Relaxed structures from a DFT study of these cases:
- MoOCl4 adsorbed on a full inhibitor layer of ethanol (bound by EtOH → C2H5O* + ½ H2; 6.7 per nm²) on bare W(110)
- the reaction MoOCl4 → MoOCl3* + Cl* at a full inhibitor layer of ethanol (bound by EtOH → C2H5O* + ½ H2; 6.7 per nm²) on bare W(110)
- the reaction [C2H5O]* + MoOCl4 → Cl* + [C2H5O]MoOCl3 at a full inhibitor layer of ethanol (bound by EtOH → C2H5O* + ½ H2; 6.7 per nm²) on bare W(110)
- MoOCl4 adsorbed on a full inhibitor layer of ethanol (bound by EtOH → C2H5O* + ½ H2; 6.7 per nm²), less one molecule per cell, on bare W(110)

They can include metastable forms and reference structures, such as a clean host or a free molecule. Learned potentials proposed many of the starting structures, and made any amorphous part.

A slab (C20Cl4H50MoO11W84, net moment 1.1 μB), relaxed in r2SCAN+rVV10 with the first 42 atoms held:
170
Lattice="12.9382 0 0 -5.9863 11.47 0 0 0 27.5" pbc="T T F"
W 3.862 0.273 6
W 11.586 0.819 6
W 6.373 1.365 6
W 1.159 1.912 6
W 8.883 2.458 6
W 3.669 3.004 6
W -1.545 3.55 6
W 6.179 4.096 6
W 0.965 4.643 6
W 8.69 5.189 6
W 3.476 5.735 6
W -1.738 6.281 6
W 5.986 6.827 6
W 0.772 7.374 6
W 8.497 7.92 6
W 3.283 8.466 6
W -1.931 9.012 6
W 5.793 9.558 6
W 0.579 10.104 6
W -4.635 10.651 6
W 3.09 11.197 6
W 0 0 8.235
W 7.724 0.546 8.235
W 2.51 1.092 8.235
W 10.235 1.639 8.235
W 5.021 2.185 8.235
W -0.193 2.731 8.235
W 7.531 3.277 8.235
W 2.317 3.823 8.235
W 10.042 4.37 8.235
W 4.828 4.916 8.235
W -0.386 5.462 8.235
W 7.338 6.008 8.235
W 2.124 6.554 8.235
W -3.09 7.101 8.235
W 4.635 7.647 8.235
W -0.579 8.193 8.235
W 7.145 8.739 8.235
W 1.931 9.285 8.235
W -3.283 9.832 8.235
W 4.441 10.378 8.235
W -0.772 10.924 8.235
W 8.872 2.462 10.443
W 6.197 4.115 10.432
W -1.734 6.281 10.444
W 5.984 6.838 10.449
W 3.84 0.262 10.473
W 11.582 0.796 10.475
W 6.379 1.369 10.497
W 1.158 1.892 10.469
W 3.666 2.989 10.484
W -1.536 3.57 10.467
W 0.991 4.65 10.472
W 8.689 5.192 10.465
W 3.489 5.735 10.477
W 0.759 7.354 10.47
W 8.488 7.923 10.475
W 3.276 8.462 10.476
W -1.943 9.009 10.472
W 5.776 9.551 10.525
W 0.585 10.111 10.493
W -4.627 10.654 10.492
W 3.091 11.203 10.505
W -0.175 2.768 12.508
W 5.061 2.251 12.561
W 10.086 4.398 12.555
W 4.787 4.9 12.589
W 7.343 6.048 12.633
W -0.594 8.094 12.554
W 0.069 0.002 12.732
W 7.738 0.636 12.684
W 10.229 1.706 12.686
W 7.517 3.353 12.72
W 2.328 3.774 12.68
W 2.105 6.519 12.654
W -3.118 7.095 12.667
W 7.094 8.677 12.651
W 1.921 9.23 12.655
W -3.206 9.773 12.676
W 4.324 10.356 12.722
W -0.864 10.847 12.674
W 2.457 1.027 12.766
W 4.686 7.661 12.797
W -0.43 5.417 12.885
O 11.286 0.373 13.872
O 4.362 0.92 14.061
O 3.156 5.153 14.083
O 1.13 7.876 14.101
O 7.091 9.993 14.298
O 2.166 2.462 14.356
O 7.349 4.844 14.351
O -3.232 8.369 14.377
Cl 0.818 10.676 14.465
O 4.584 7.377 14.713
Cl 7.761 2.053 14.806
O -0.368 5.299 14.801
H 0.236 1.969 14.985
H 9.224 4.397 15.072
H -1.52 7.503 15.137
H 4.859 3.572 15.17
Mo 9.82 0.846 15.322
C 1.102 2.57 15.314
H 0.772 3.609 15.328
C 8.369 5.04 15.339
H 8.714 6.078 15.271
H -1.617 9.249 15.302
Cl 3.837 9.982 15.261
H -4.131 10.44 15.329
C -2.199 8.332 15.376
H 0.506 0.096 15.517
C 4.531 1.187 15.487
C 3.284 4.979 15.522
H 6.369 6.779 15.535
C 1.524 7.617 15.493
H 2.612 7.641 15.477
C -5.214 10.509 15.469
H 5.544 1.564 15.623
H 6.033 8.492 15.558
H 3.823 1.978 15.695
H 1.172 6.604 15.669
C 5.58 7.522 15.708
H 2.449 4.371 15.848
H 5.41 5.112 15.76
H -2.138 5.599 15.786
H -1.486 3.959 15.87
C 4.618 4.38 15.859
C -1.214 5.025 15.898
H 3.193 5.96 15.967
H -2.63 10.997 16.226
C 4.297 0.035 16.427
H -0.878 10.783 16.429
O 11.254 1.284 16.501
C 1.021 8.531 16.586
H -0.057 8.668 16.566
H 1.508 9.502 16.609
H 1.837 1.105 16.747
C 1.525 2.147 16.705
H 7.524 3.718 16.85
C 7.917 4.73 16.753
H -3.447 7.32 16.829
C -2.754 8.162 16.774
H 7.567 8.821 16.826
C 7.309 9.876 16.777
H 4.627 3.985 16.879
H 6.242 10.001 16.959
H 2.35 2.759 17.076
H 7.161 5.435 17.102
C 5.034 7.433 17.123
H -3.272 9.055 17.113
C -0.552 5.371 17.216
Cl 8.377 0.674 17.311
H -0.299 6.428 17.263
H 4.242 8.169 17.282
H 4.24 0.457 17.435
H 0.679 2.28 17.378
H 0.361 4.79 17.373
H 8.783 4.815 17.417
H 4.651 6.445 17.374
H -1.939 7.97 17.474
H 1.267 8.029 17.529
H -5.089 10.39 17.579
H 5.837 7.656 17.829
C 11.398 1.018 17.895
H -1.24 5.156 18.036
H 12.433 0.702 18.057
H 10.743 0.193 18.184
H 10.074 2.588 18.52
H -1.147 3.05 18.5
C 11.09 2.246 18.723
H 11.168 2.007 19.786

A slab (C20Cl4H50MoO11W84), relaxed in r2SCAN+rVV10 with the first 42 atoms held:
170
Lattice="12.9382 0 0 -5.9863 11.47 0 0 0 27.5" pbc="T T F"
W 3.862 0.273 6
W 11.586 0.819 6
W 6.373 1.365 6
W 1.159 1.912 6
W 8.883 2.458 6
W 3.669 3.004 6
W -1.545 3.55 6
W 6.179 4.096 6
W 0.965 4.643 6
W 8.69 5.189 6
W 3.476 5.735 6
W -1.738 6.281 6
W 5.986 6.827 6
W 0.772 7.374 6
W 8.497 7.92 6
W 3.283 8.466 6
W -1.931 9.012 6
W 5.793 9.558 6
W 0.579 10.104 6
W -4.635 10.651 6
W 3.09 11.197 6
W 0 0 8.235
W 7.724 0.546 8.235
W 2.51 1.092 8.235
W 10.235 1.639 8.235
W 5.021 2.185 8.235
W -0.193 2.731 8.235
W 7.531 3.277 8.235
W 2.317 3.823 8.235
W 10.042 4.37 8.235
W 4.828 4.916 8.235
W -0.386 5.462 8.235
W 7.338 6.008 8.235
W 2.124 6.554 8.235
W -3.09 7.101 8.235
W 4.635 7.647 8.235
W -0.579 8.193 8.235
W 7.145 8.739 8.235
W 1.931 9.285 8.235
W -3.283 9.832 8.235
W 4.441 10.378 8.235
W -0.772 10.924 8.235
W 6.199 4.136 10.447
W 0.974 4.648 10.444
W -1.723 6.284 10.449
W 0.771 7.384 10.45
W 3.283 8.452 10.444
W 3.849 0.268 10.478
W 11.58 0.816 10.504
W 6.365 1.388 10.463
W 1.159 1.899 10.485
W 8.877 2.455 10.478
W 3.667 3.009 10.502
W -1.552 3.53 10.478
W 8.706 5.203 10.485
W 3.488 5.745 10.497
W 5.981 6.829 10.472
W 8.487 7.893 10.503
W -1.95 8.999 10.466
W 5.784 9.537 10.498
W 0.571 10.107 10.456
W -4.64 10.642 10.477
W 3.092 11.199 10.475
W 5.177 2.202 12.626
W -0.166 2.808 12.583
W 7.562 3.33 12.588
W 10.107 4.47 12.607
W 4.918 4.914 12.615
W -0.351 5.453 12.602
W 2.172 6.463 12.604
W -0.508 8.15 12.649
W 7.053 8.774 12.616
W 1.882 9.222 12.628
W 4.255 10.332 12.599
W -0.823 10.871 12.586
W 0.013 0.006 12.72
W 7.671 0.512 12.652
W 2.465 1.022 12.671
W 2.329 3.73 12.74
W -3.036 7.135 12.688
W -3.197 9.845 12.673
W 10.159 1.648 12.788
W 7.346 6.046 12.893
W 4.613 7.714 12.905
O 3.186 5.156 14.047
O 9.311 0.203 14.084
O 5.897 0.687 14.085
O 6.763 10.057 14.323
O 2.788 2.299 14.364
O -3.199 8.397 14.363
O 0.803 8.852 14.374
Cl 11.947 1.594 14.546
Cl 9.168 3.266 14.562
O 7.519 6.011 14.782
O 4.508 7.688 14.817
H -1.319 8.876 15.055
H -4.345 10.55 15.11
H 1.367 1.153 15.306
H 0.904 6.997 15.28
H 2.396 7.962 15.318
C 1.309 8.008 15.427
C -2.236 8.409 15.43
C 7.669 10.062 15.445
H 2.038 10.875 15.434
C 8.873 0.095 15.465
H 4.437 0.446 15.461
C 5.527 0.427 15.47
C 1.924 2.066 15.506
H 1.193 2.88 15.544
C 3.219 5.108 15.497
H 4.644 3.522 15.58
H 5.362 5.136 15.554
H 9.373 5.729 15.611
H 7.915 9.019 15.634
H -2.01 7.365 15.671
H -0.14 10.875 15.688
H 8.538 1.083 15.767
H 2.367 4.508 15.818
H -0.074 4.824 15.785
H 3.08 6.128 15.841
H 6.493 2.304 15.889
C 4.534 4.541 15.945
C 8.372 6.077 15.902
H 6.086 7.035 15.939
H 5.809 8.763 15.918
H 4.421 10.168 15.924
C 5.313 7.8 15.977
H 8.463 7.13 16.184
C 6.111 1.44 16.44
C 3.965 11.053 16.364
H 10.716 0.332 16.542
H -2.835 10.208 16.483
H -0.072 0.285 16.578
H -0.883 6.084 16.726
C -2.676 9.148 16.68
C 7.173 10.718 16.713
C 2.61 1.917 16.844
H 7.703 4.226 16.809
C -0.515 5.053 16.767
C 0.956 8.528 16.803
H 3.254 1.038 16.881
O -1.657 4.211 16.9
H 6.927 1.038 17.036
H 4.604 4.531 17.036
H -0.116 8.527 16.978
H 1.333 9.541 16.961
H 5.348 1.801 17.128
H 3.192 2.789 17.131
C 7.841 5.276 17.071
H -3.579 8.734 17.126
H 6.337 10.195 17.174
C 4.537 7.725 17.278
H 3.704 8.428 17.289
H 3.537 10.795 17.336
H 6.888 5.67 17.429
H -1.889 9.07 17.432
H -4.946 10.711 17.436
H 4.155 6.727 17.494
H 1.828 1.772 17.594
H 1.415 7.887 17.559
H 1.333 5.547 17.743
O 9.137 2.222 17.838
H 0.842 3.859 17.949
C 0.478 4.885 17.896
H 8.549 5.334 17.903
H 5.209 7.998 18.096
Mo 10.525 3.104 18.194
H 0.023 5.137 18.856
Cl -0.853 1.638 19.06
Cl 10.268 4.277 20.154

A slab (C20Cl4H50MoO11W84, net moment 1.4 μB), relaxed in r2SCAN+rVV10 with the first 42 atoms held:
170
Lattice="12.9382 0 0 -5.9863 11.47 0 0 0 27.5" pbc="T T F"
W 3.862 0.273 6
W 11.586 0.819 6
W 6.373 1.365 6
W 1.159 1.912 6
W 8.883 2.458 6
W 3.669 3.004 6
W -1.545 3.55 6
W 6.179 4.096 6
W 0.965 4.643 6
W 8.69 5.189 6
W 3.476 5.735 6
W -1.738 6.281 6
W 5.986 6.827 6
W 0.772 7.374 6
W 8.497 7.92 6
W 3.283 8.466 6
W -1.931 9.012 6
W 5.793 9.558 6
W 0.579 10.104 6
W -4.635 10.651 6
W 3.09 11.197 6
W 0 0 8.235
W 7.724 0.546 8.235
W 2.51 1.092 8.235
W 10.235 1.639 8.235
W 5.021 2.185 8.235
W -0.193 2.731 8.235
W 7.531 3.277 8.235
W 2.317 3.823 8.235
W 10.042 4.37 8.235
W 4.828 4.916 8.235
W -0.386 5.462 8.235
W 7.338 6.008 8.235
W 2.124 6.554 8.235
W -3.09 7.101 8.235
W 4.635 7.647 8.235
W -0.579 8.193 8.235
W 7.145 8.739 8.235
W 1.931 9.285 8.235
W -3.283 9.832 8.235
W 4.441 10.378 8.235
W -0.772 10.924 8.235
W 6.199 4.135 10.448
W 0.975 4.648 10.443
W -1.723 6.284 10.448
W 0.771 7.384 10.449
W 3.283 8.453 10.446
W 3.849 0.268 10.479
W 11.58 0.816 10.504
W 6.365 1.387 10.464
W 1.159 1.898 10.485
W 8.877 2.454 10.478
W 3.668 3.009 10.503
W -1.552 3.53 10.477
W 8.706 5.203 10.485
W 3.488 5.745 10.497
W 5.98 6.829 10.473
W 8.486 7.892 10.504
W -1.95 8.998 10.465
W 5.783 9.537 10.499
W 0.571 10.107 10.456
W -4.64 10.641 10.477
W 3.091 11.199 10.475
W 5.175 2.204 12.628
W -0.165 2.809 12.582
W 7.561 3.329 12.588
W 10.107 4.47 12.605
W 4.917 4.917 12.617
W -0.351 5.453 12.599
W 2.172 6.462 12.602
W -0.51 8.149 12.648
W 7.052 8.773 12.617
W 1.881 9.222 12.629
W 4.253 10.332 12.6
W -0.823 10.87 12.586
W 0.013 0.004 12.721
W 7.667 0.512 12.655
W 2.466 1.021 12.67
W 2.329 3.73 12.74
W -3.035 7.136 12.689
W -3.197 9.843 12.673
W 10.159 1.648 12.788
W 7.343 6.044 12.893
W 4.611 7.714 12.904
O 3.183 5.155 14.049
O 9.311 0.206 14.087
O 5.897 0.687 14.086
O 6.768 10.057 14.328
O 2.792 2.297 14.363
O -3.197 8.388 14.367
O 0.794 8.835 14.371
Cl 11.95 1.595 14.543
Cl 9.172 3.266 14.561
O 7.52 6.004 14.782
O 4.496 7.695 14.819
H -1.319 8.872 15.062
H -4.337 10.547 15.112
H 1.367 1.152 15.297
H 0.825 6.984 15.294
H 2.36 7.883 15.298
C 1.278 7.977 15.424
C -2.231 8.395 15.433
C 7.676 10.06 15.447
H 2.043 10.886 15.446
C 8.879 0.105 15.47
H 4.447 0.419 15.469
C 5.538 0.416 15.472
C 1.926 2.063 15.502
H 1.198 2.88 15.542
C 3.211 5.104 15.498
H 4.633 3.514 15.583
H 5.354 5.126 15.562
H 9.373 5.717 15.612
H 7.92 9.017 15.638
H -1.997 7.351 15.662
H -0.113 10.868 15.685
H 8.546 1.094 15.769
H 2.355 4.51 15.816
H -0.187 4.808 15.839
H 3.077 6.125 15.845
H 6.494 2.298 15.89
C 4.524 4.532 15.95
C 8.372 6.066 15.903
H 6.081 7.029 15.925
H 5.816 8.757 15.911
H 4.419 10.17 15.931
C 5.313 7.798 15.971
H 8.465 7.118 16.187
C 6.112 1.435 16.442
C 3.975 11.064 16.366
H 10.735 0.339 16.523
H -2.83 10.182 16.505
H -0.063 0.284 16.578
C -2.676 9.12 16.69
C 7.181 10.717 16.716
C 2.611 1.904 16.84
H 7.707 4.213 16.811
C -0.608 4.973 16.843
C 0.971 8.528 16.799
H 3.257 1.028 16.869
H -1.029 5.986 16.859
H 1.405 9.519 16.945
H 6.926 1.037 17.044
O -1.687 4.061 16.982
H 4.59 4.521 17.041
H -0.098 8.59 16.984
H 5.345 1.797 17.125
H 3.191 2.776 17.135
C 7.839 5.264 17.071
H -3.583 8.704 17.125
H 6.346 10.194 17.177
C 4.545 7.724 17.277
H 3.714 8.429 17.293
H 3.554 10.822 17.345
H 6.884 5.657 17.424
H -1.895 9.029 17.447
H -4.936 10.71 17.437
H 4.161 6.728 17.494
H 1.83 1.75 17.589
H 1.401 7.868 17.556
H 1.259 5.524 17.747
H 0.848 3.813 17.943
C 0.439 4.825 17.926
H 8.546 5.326 17.903
O 9.111 2.191 17.957
H 5.222 7.994 18.092
Mo 10.525 3.015 18.367
H 0.018 5.043 18.91
Cl 12.116 1.564 19.186
Cl 10.242 4.402 20.179

A slab (C18ClH45O9W84), relaxed in r2SCAN+rVV10 with the first 42 atoms held:
157
Lattice="12.9382 0 0 -5.9863 11.47 0 0 0 27.5" pbc="T T F"
W 3.862 0.273 6
W 11.586 0.819 6
W 6.373 1.365 6
W 1.159 1.912 6
W 8.883 2.458 6
W 3.669 3.004 6
W -1.545 3.55 6
W 6.179 4.096 6
W 0.965 4.643 6
W 8.69 5.189 6
W 3.476 5.735 6
W -1.738 6.281 6
W 5.986 6.827 6
W 0.772 7.374 6
W 8.497 7.92 6
W 3.283 8.466 6
W -1.931 9.012 6
W 5.793 9.558 6
W 0.579 10.104 6
W -4.635 10.651 6
W 3.09 11.197 6
W 0 0 8.235
W 7.724 0.546 8.235
W 2.51 1.092 8.235
W 10.235 1.639 8.235
W 5.021 2.185 8.235
W -0.193 2.731 8.235
W 7.531 3.277 8.235
W 2.317 3.823 8.235
W 10.042 4.37 8.235
W 4.828 4.916 8.235
W -0.386 5.462 8.235
W 7.338 6.008 8.235
W 2.124 6.554 8.235
W -3.09 7.101 8.235
W 4.635 7.647 8.235
W -0.579 8.193 8.235
W 7.145 8.739 8.235
W 1.931 9.285 8.235
W -3.283 9.832 8.235
W 4.441 10.378 8.235
W -0.772 10.924 8.235
W 0.97 4.65 10.449
W 3.852 0.271 10.476
W 11.578 0.803 10.482
W 6.378 1.39 10.467
W 1.163 1.912 10.468
W 8.896 2.47 10.481
W 3.666 3.015 10.499
W -1.554 3.525 10.48
W 6.203 4.136 10.451
W 8.708 5.202 10.49
W 3.483 5.748 10.494
W -1.726 6.278 10.46
W 5.984 6.824 10.464
W 0.768 7.385 10.453
W 8.489 7.894 10.509
W 3.282 8.461 10.45
W -1.947 9 10.472
W 5.779 9.527 10.507
W 0.574 10.103 10.452
W -4.636 10.647 10.481
W 3.096 11.206 10.468
W 0.06 0.049 12.647
W 7.644 0.568 12.596
W 5.149 2.227 12.612
W -0.215 2.717 12.568
W 7.577 3.338 12.605
W 10.113 4.443 12.647
W 4.889 4.925 12.611
W -0.355 5.449 12.6
W 2.16 6.479 12.598
W -0.491 8.151 12.647
W 7.067 8.759 12.618
W 1.921 9.307 12.627
W 4.291 10.373 12.641
W -0.847 10.885 12.589
W 2.457 1.045 12.682
W 2.299 3.755 12.736
W -3.035 7.111 12.689
W -3.172 9.844 12.687
W 10.192 1.591 12.781
W 7.333 6.048 12.874
W 4.611 7.722 12.872
O 5.91 0.714 14.052
O 3.16 5.191 14.067
O 0.741 8.896 14.331
O 6.839 10.153 14.253
O 10.298 0.116 14.369
O 2.579 2.371 14.374
O -3.215 8.402 14.367
Cl 9.262 3.193 14.614
O 7.391 6.089 14.791
O 4.525 7.687 14.789
H 8.355 0.145 15.074
H -1.328 8.802 15.089
H -4.338 10.726 15.134
H 0.886 1.497 15.156
H 2.194 7.792 15.273
C 1.621 2.257 15.441
H 0.547 7.152 15.431
C 1.148 8.07 15.434
C -2.264 8.363 15.446
C -5.268 10.212 15.417
C 3.371 11.298 15.406
C 5.647 0.593 15.469
H 1.065 3.2 15.512
C 3.155 5.2 15.516
H 9.267 5.708 15.535
H 3.32 10.208 15.513
H 4.561 0.662 15.574
H 4.462 3.534 15.641
H 6.199 2.643 15.75
H 5.287 5.105 15.656
H -2.078 7.311 15.685
H 7.93 9.188 15.672
H 2.25 4.688 15.844
H 3.102 6.24 15.824
H 5.304 9.272 15.759
H -0.017 11.064 15.77
C 8.29 6.083 15.87
H 6.262 7.793 15.857
C 5.242 8.193 15.887
C 4.413 4.554 16.013
C 6.35 1.682 16.242
H 8.439 7.121 16.188
H 12.559 0.382 16.292
H 7.422 1.515 16.307
H -2.782 10.183 16.509
H 9.872 1.547 16.619
C 7.03 10.91 16.594
C 9.712 0.474 16.729
H 2.76 0.938 16.715
H 7.566 4.237 16.724
C -2.69 9.112 16.696
C 2.281 1.918 16.758
C 1.005 8.802 16.752
H 1.663 9.67 16.802
H -0.016 9.143 16.905
H 3.033 2.656 17.032
C 7.762 5.265 17.031
H 4.436 4.531 17.107
H -3.629 8.748 17.114
H 6.268 10.297 17.072
H 10.604 0.032 17.162
C 4.594 7.878 17.221
H 5.945 1.742 17.255
H 3.578 8.275 17.272
H -5.141 11.117 17.342
H 8.891 0.322 17.435
H 6.837 5.692 17.423
H 4.563 6.808 17.424
H 1.526 1.891 17.546
H -1.925 8.969 17.462
H 1.261 8.129 17.575
H 8.502 5.247 17.836
H 5.177 8.347 18.019

A slab (C18Cl4H45MoO10W84), relaxed in r2SCAN+rVV10 with the first 42 atoms held:
162
Lattice="12.9382 0 0 -5.9863 11.47 0 0 0 27.5" pbc="T T F"
W 3.862 0.273 6
W 11.586 0.819 6
W 6.373 1.365 6
W 1.159 1.912 6
W 8.883 2.458 6
W 3.669 3.004 6
W -1.545 3.55 6
W 6.179 4.096 6
W 0.965 4.643 6
W 8.69 5.189 6
W 3.476 5.735 6
W -1.738 6.281 6
W 5.986 6.827 6
W 0.772 7.374 6
W 8.497 7.92 6
W 3.283 8.466 6
W -1.931 9.012 6
W 5.793 9.558 6
W 0.579 10.104 6
W -4.635 10.651 6
W 3.09 11.197 6
W 0 0 8.235
W 7.724 0.546 8.235
W 2.51 1.092 8.235
W 10.235 1.639 8.235
W 5.021 2.185 8.235
W -0.193 2.731 8.235
W 7.531 3.277 8.235
W 2.317 3.823 8.235
W 10.042 4.37 8.235
W 4.828 4.916 8.235
W -0.386 5.462 8.235
W 7.338 6.008 8.235
W 2.124 6.554 8.235
W -3.09 7.101 8.235
W 4.635 7.647 8.235
W -0.579 8.193 8.235
W 7.145 8.739 8.235
W 1.931 9.285 8.235
W -3.283 9.832 8.235
W 4.441 10.378 8.235
W -0.772 10.924 8.235
W 6.154 4.101 10.433
W 8.684 5.183 10.436
W 0.791 7.396 10.442
W -4.614 10.66 10.445
W 3.879 0.284 10.484
W 11.6 0.814 10.475
W 6.358 1.362 10.502
W 1.164 1.928 10.49
W 8.887 2.464 10.456
W 3.659 3.016 10.477
W -1.536 3.525 10.468
W 0.965 4.638 10.471
W 3.475 5.745 10.472
W -1.743 6.292 10.483
W 5.993 6.838 10.478
W 8.531 7.928 10.488
W 3.291 8.492 10.465
W -1.902 9.036 10.54
W 5.787 9.563 10.503
W 0.578 10.114 10.516
W 3.087 11.201 10.477
W -0.333 5.573 12.535
W 2.502 1.079 12.574
W 7.467 3.328 12.594
W 4.778 4.963 12.573
W 7.345 6.096 12.598
W 2.179 6.569 12.555
W 7.214 8.76 12.556
W 0.103 0.065 12.696
W 7.785 0.538 12.683
W 10.254 1.616 12.651
W 5.006 2.265 12.7
W -0.164 2.756 12.718
W 10.048 4.355 12.679
W -3.087 7.03 12.683
W -0.543 8.162 12.732
W 1.895 9.312 12.664
W -3.254 9.945 12.71
W 4.463 10.316 12.692
W 2.327 3.911 12.803
W 4.63 7.693 12.754
W -0.776 11.07 12.946
O 11.33 0.263 14.031
O 11.006 2.959 13.968
O 5.704 6.177 14.048
O 3.235 2.298 14.127
O -2.295 8.437 14.096
O -4.974 9.903 14.184
O 0.807 3.605 14.348
O 0.699 8.793 14.405
O 4.822 9.001 14.429
Mo 8.887 2.856 14.65
H -0.082 5.455 14.711
O -0.914 11.163 14.839
Cl 6.312 3.01 14.874
Cl 9.522 5.321 14.929
Cl 8.265 0.556 15.099
H 1.718 7.126 15.085
C 0.114 4.484 15.231
H 3.15 0.724 15.411
H 1.759 1.821 15.448
C 2.845 1.77 15.423
H 0.004 7.161 15.424
C 0.894 7.788 15.403
H 3.386 7.938 15.421
H 8.31 8.328 15.447
C 11.417 0.176 15.486
H -0.854 4.044 15.464
C 5.988 6.092 15.471
C -2.125 8.742 15.514
C 3.917 8.88 15.541
H 6.686 8.991 15.473
C 7.74 9.258 15.466
H 3.179 9.68 15.452
H 6.822 5.402 15.59
H -1.102 9.081 15.596
H -0.021 1.711 15.672
H 4.359 4.768 15.704
H -2.75 9.608 15.699
H 6.02 10.759 15.661
H 10.408 0.003 15.844
H 6.321 7.083 15.769
C -0.391 11.357 16.142
H 5.935 0.92 16.202
C 12.016 1.371 16.177
C 4.792 5.61 16.241
H 0.492 10.729 16.239
H 11.312 2.193 16.265
H 1.856 5.214 16.278
H -4.665 11.156 16.349
H 4.024 6.372 16.357
H -1.773 6.766 16.353
C 0.884 4.767 16.492
C -2.382 7.652 16.523
C 3.419 2.508 16.604
H 3.154 3.558 16.573
H -3.418 7.33 16.588
H 4.501 2.421 16.677
C -4.859 10.132 16.67
C 1.129 8.336 16.8
H 1.793 9.196 16.803
C 4.558 8.916 16.922
H 5.36 8.188 17.035
Cl 8.95 3.04 17.114
H 1.029 3.843 17.053
H 0.308 5.449 17.123
H 3.676 0.019 17.204
H 12.282 1.06 17.192
H 5.103 5.266 17.23
H -3.989 9.773 17.216
H 4.94 9.897 17.196
H 0.194 8.638 17.272
C -1.314 11.074 17.32
H 1.573 7.557 17.423
H 7.245 10.16 17.373
H 2.979 2.09 17.513
H -2.104 8.057 17.501
H -1.413 10.016 17.549
H 3.794 8.656 17.657
H 5.124 0.08 18.194

A slab (C18Cl4H45MoO10W84), relaxed in r2SCAN+rVV10 with the first 42 atoms held:
162
Lattice="12.9382 0 0 -5.9863 11.47 0 0 0 27.5" pbc="T T F"
W 3.862 0.273 6
W 11.586 0.819 6
W 6.373 1.365 6
W 1.159 1.912 6
W 8.883 2.458 6
W 3.669 3.004 6
W -1.545 3.55 6
W 6.179 4.096 6
W 0.965 4.643 6
W 8.69 5.189 6
W 3.476 5.735 6
W -1.738 6.281 6
W 5.986 6.827 6
W 0.772 7.374 6
W 8.497 7.92 6
W 3.283 8.466 6
W -1.931 9.012 6
W 5.793 9.558 6
W 0.579 10.104 6
W -4.635 10.651 6
W 3.09 11.197 6
W 0 0 8.235
W 7.724 0.546 8.235
W 2.51 1.092 8.235
W 10.235 1.639 8.235
W 5.021 2.185 8.235
W -0.193 2.731 8.235
W 7.531 3.277 8.235
W 2.317 3.823 8.235
W 10.042 4.37 8.235
W 4.828 4.916 8.235
W -0.386 5.462 8.235
W 7.338 6.008 8.235
W 2.124 6.554 8.235
W -3.09 7.101 8.235
W 4.635 7.647 8.235
W -0.579 8.193 8.235
W 7.145 8.739 8.235
W 1.931 9.285 8.235
W -3.283 9.832 8.235
W 4.441 10.378 8.235
W -0.772 10.924 8.235
W 6.153 4.115 10.431
W 8.68 5.187 10.443
W 0.794 7.393 10.445
W -4.615 10.659 10.444
W 3.879 0.282 10.482
W 11.6 0.814 10.478
W 6.359 1.359 10.5
W 1.162 1.927 10.491
W 8.885 2.462 10.452
W 3.66 3.011 10.477
W -1.538 3.529 10.471
W 0.966 4.635 10.472
W 3.473 5.745 10.468
W -1.739 6.295 10.476
W 5.976 6.846 10.461
W 8.526 7.917 10.499
W 3.288 8.497 10.464
W -1.903 9.035 10.537
W 5.787 9.562 10.506
W 0.581 10.115 10.514
W 3.087 11.201 10.481
W -0.331 5.571 12.547
W 2.497 1.075 12.574
W 7.447 3.305 12.56
W 10.083 4.333 12.65
W 4.791 4.956 12.556
W 2.181 6.559 12.553
W 7.214 8.751 12.558
W 0.103 0.068 12.694
W 7.786 0.532 12.694
W 10.26 1.611 12.656
W 4.999 2.256 12.703
W -0.16 2.757 12.723
W 7.357 6.088 12.663
W -3.056 7.036 12.676
W 4.642 7.679 12.748
W -0.53 8.155 12.728
W 1.901 9.314 12.67
W -3.266 9.948 12.713
W 4.466 10.313 12.698
W 2.325 3.907 12.806
W -0.771 11.057 12.929
O 11.339 0.263 14.034
O 10.999 2.973 13.974
O 3.243 2.288 14.132
O 5.645 6.166 14.068
O -2.283 8.448 14.084
O -4.971 9.872 14.202
O 0.811 3.59 14.365
O 0.725 8.763 14.406
O 4.855 9.004 14.423
Mo 8.862 2.93 14.611
H -0.058 5.448 14.716
Cl 8.925 5.636 14.656
O -0.925 11.101 14.827
Cl 6.316 3.025 14.899
Cl 8.331 0.636 15.144
H 1.769 7.103 15.072
C 0.108 4.471 15.238
H 3.21 0.693 15.391
H 1.778 1.735 15.44
C 2.865 1.726 15.42
H -0.87 4.042 15.449
H 0.063 7.124 15.438
C 0.944 7.76 15.4
H 3.346 8.049 15.411
H 8.377 8.286 15.436
C 11.471 0.163 15.483
C 5.806 6.084 15.506
C -2.077 8.635 15.515
C 3.946 8.945 15.537
H 6.74 8.914 15.518
C 7.788 9.203 15.479
H 3.265 9.795 15.451
H 4.144 4.79 15.63
H -1.062 8.994 15.595
H 6.108 10.764 15.627
H -0.003 1.733 15.658
H 6.591 5.36 15.707
H 6.157 7.063 15.823
H -2.718 9.46 15.799
H 4.493 11.427 15.868
H -1.833 6.529 16.006
C -0.362 11.301 16.111
H 5.938 0.873 16.166
C 12.048 1.369 16.171
C 4.537 5.646 16.176
H 3.771 6.418 16.189
H 0.54 10.695 16.174
H 11.326 2.174 16.269
H 1.826 5.183 16.337
H -4.316 10.996 16.349
C -2.28 7.436 16.413
C 0.847 4.739 16.521
C 3.411 2.459 16.618
H 3.096 3.494 16.622
H -3.321 7.214 16.633
H 4.496 2.418 16.683
C -4.78 10.068 16.681
C 1.192 8.318 16.79
H 1.839 9.19 16.775
C 4.58 8.937 16.923
Cl 9.161 3.422 16.994
H 0.974 3.806 17.073
H 0.259 5.415 17.145
H 5.238 8.088 17.09
H 12.336 1.062 17.181
H 4.75 5.34 17.203
H 5.129 9.846 17.152
H -2.242 11.425 17.232
H 0.26 8.609 17.273
H -4.083 9.554 17.344
H 7.284 10.333 17.275
C -1.247 10.996 17.312
H 1.659 7.55 17.412
H -1.783 7.652 17.364
H 2.995 1.992 17.516
H -1.357 9.933 17.52
H 3.777 8.86 17.658
H -0.765 11.447 18.183
